Relaxed point defects in Ag2CuPSe4 (I-4)

Each is one defect in a periodic cell, named by the atoms that it adds and removes. Nearby atoms may have rearranged, and its site needn't be the most stable one. Unless it was free, the lattice is the bulk crystal's, which may come from another functional.

One Cu vacancy (Ag16Cu7P8Se32), relaxed in r2SCAN:
63
Lattice="-11.8773 0 0 0 -11.8773 0 5.9387 5.9387 10.5808" pbc="T T T"
Cu -2.948 -8.889 0.017
Ag 0 -5.939 0
Cu -8.93 -2.988 0.017
Ag -5.939 0 0
Ag 0 0 0.073
Se -4.169 -10.474 1.341
Se -7.731 -7.293 1.325
Se -4.147 -4.585 1.325
Se -7.708 -1.403 1.341
Se -10.089 -10.46 1.367
Se -1.712 -7.365 1.402
Se -10.165 -4.512 1.402
Se -1.789 -1.417 1.367
Ag -5.922 -8.843 2.62
Ag -5.955 -3.034 2.62
P -8.949 -5.941 2.663
P -2.929 -5.936 2.663
P -8.884 0 2.669
P -2.994 0 2.669
Ag -0.102 -9.077 2.792
Ag 0.102 -2.8 2.792
Se -4.421 -1.24 3.917
Se -7.456 1.24 3.917
Se 1.578 -7.194 3.963
Se -4.333 -7.139 3.966
Se -7.544 -4.739 3.966
Se -1.578 -4.683 3.963
Se 1.568 -0.955 4.063
Se -1.568 0.955 4.063
Ag -2.835 -8.948 5.174
Ag 2.835 -2.929 5.174
Cu -5.939 -5.939 5.29
Cu 0 -5.939 5.266
Cu -5.939 0 5.315
Ag -2.929 -2.835 5.406
Ag 2.929 2.835 5.406
Se -0.955 -1.568 6.517
Se 0.955 1.568 6.517
Se -7.139 -7.544 6.615
Se -4.739 -4.333 6.615
Se -7.194 -1.578 6.618
Se -4.683 1.578 6.618
Se -1.24 -7.456 6.664
Se 1.24 -4.421 6.664
Ag -2.8 -0.102 7.789
Ag 2.8 0.102 7.789
P 0 -2.994 7.912
P -5.941 -2.929 7.918
P -5.936 2.929 7.918
P 0 2.994 7.912
Ag 3.034 -5.955 7.961
Ag -3.034 -5.922 7.961
Se -1.403 -4.169 9.24
Se 1.417 -1.789 9.214
Se -4.512 -1.712 9.179
Se 4.512 1.712 9.179
Se -1.417 1.789 9.214
Se 1.403 4.169 9.24
Se 4.585 -4.147 9.256
Se -4.585 4.147 9.256
Ag 0 0 10.508
Cu -2.988 -2.948 10.564
Cu 2.988 2.948 10.564
